Relaxed crystal structures

BaAgSn (P63/mmc), relaxed in r2SCAN+rVV10:
{"group": "P6_3/mmc", "cell": {"a": 4.737, "c": 9.969}, "sites": [["Ba", "2a", 0, 0, 0], ["Ag", "2c", "1/3", "2/3", 0.25], ["Sn", "2d", "1/3", "2/3", 0.75]]}

LiAuSn (P63/mmc), relaxed in r2SCAN+rVV10:
{"group": "P6_3/mmc", "cell": {"a": 4.696, "c": 5.969}, "sites": [["Li", "2a", 0, 0, 0], ["Au", "2c", "1/3", "2/3", 0.25], ["Sn", "2d", "1/3", "2/3", 0.75]]}

KHgSn (P63/mmc), relaxed in r2SCAN+rVV10:
{"group": "P6_3/mmc", "cell": {"a": 4.865, "c": 9.755}, "sites": [["K", "2a", 0, 0, 0], ["Hg", "2c", "1/3", "2/3", 0.25], ["Sn", "2d", "1/3", "2/3", 0.75]]}

NaMgSn (P63/mmc), relaxed in r2SCAN+rVV10:
{"group": "P6_3/mmc", "cell": {"a": 5.044, "c": 6.708}, "sites": [["Na", "2a", 0, 0, 0], ["Mg", "2c", "1/3", "2/3", 0.25], ["Sn", "2d", "1/3", "2/3", 0.75]]}

LiMgSn (P63/mmc), relaxed in r2SCAN+rVV10:
{"group": "P6_3/mmc", "cell": {"a": 4.719, "c": 6.417}, "sites": [["Sn", "2a", 0, 0, 0], ["Mg", "2c", "1/3", "2/3", 0.25], ["Li", "2d", "1/3", "2/3", 0.75]]}

NaLiSn (P63/mmc), relaxed in r2SCAN+rVV10:
{"group": "P6_3/mmc", "cell": {"a": 4.998, "c": 6.171}, "sites": [["Sn", "2a", 0, 0, 0], ["Na", "2c", "1/3", "2/3", 0.25], ["Li", "2d", "1/3", "2/3", 0.75]]}

KNaSn (P63/mmc), relaxed in r2SCAN+rVV10:
{"group": "P6_3/mmc", "cell": {"a": 5.667, "c": 6.709}, "sites": [["Sn", "2a", 0, 0, 0], ["Na", "2c", "1/3", "2/3", 0.25], ["K", "2d", "1/3", "2/3", 0.75]]}

KSrSn (P63/mmc), relaxed in r2SCAN+rVV10:
{"group": "P6_3/mmc", "cell": {"a": 6.003, "c": 7.064}, "sites": [["K", "2a", 0, 0, 0], ["Sr", "2c", "1/3", "2/3", 0.25], ["Sn", "2d", "1/3", "2/3", 0.75]]}

NaSrSn (P63/mmc), relaxed in r2SCAN+rVV10:
{"group": "P6_3/mmc", "cell": {"a": 5.764, "c": 6.83}, "sites": [["Na", "2a", 0, 0, 0], ["Sr", "2c", "1/3", "2/3", 0.25], ["Sn", "2d", "1/3", "2/3", 0.75]]}

KNaSn (P63/mmc), relaxed in PBEsol:
{"group": "P6_3/mmc", "cell": {"a": 5.676, "c": 6.688}, "sites": [["Sn", "2a", 0, 0, 0], ["Na", "2c", "1/3", "2/3", 0.25], ["K", "2d", "1/3", "2/3", 0.75]]}

BaGaSn (P63/mmc), relaxed in PBEsol:
{"group": "P6_3/mmc", "cell": {"a": 4.587, "c": 10.07}, "sites": [["Ba", "2a", 0, 0, 0], ["Ga", "2c", "1/3", "2/3", 0.25], ["Sn", "2d", "1/3", "2/3", 0.75]]}

NaHgSn (P63/mmc), relaxed in r2SCAN+rVV10:
{"group": "P6_3/mmc", "cell": {"a": 4.913, "c": 7.043}, "sites": [["Na", "2a", 0, 0, 0], ["Hg", "2c", "1/3", "2/3", 0.25], ["Sn", "2d", "1/3", "2/3", 0.75]]}
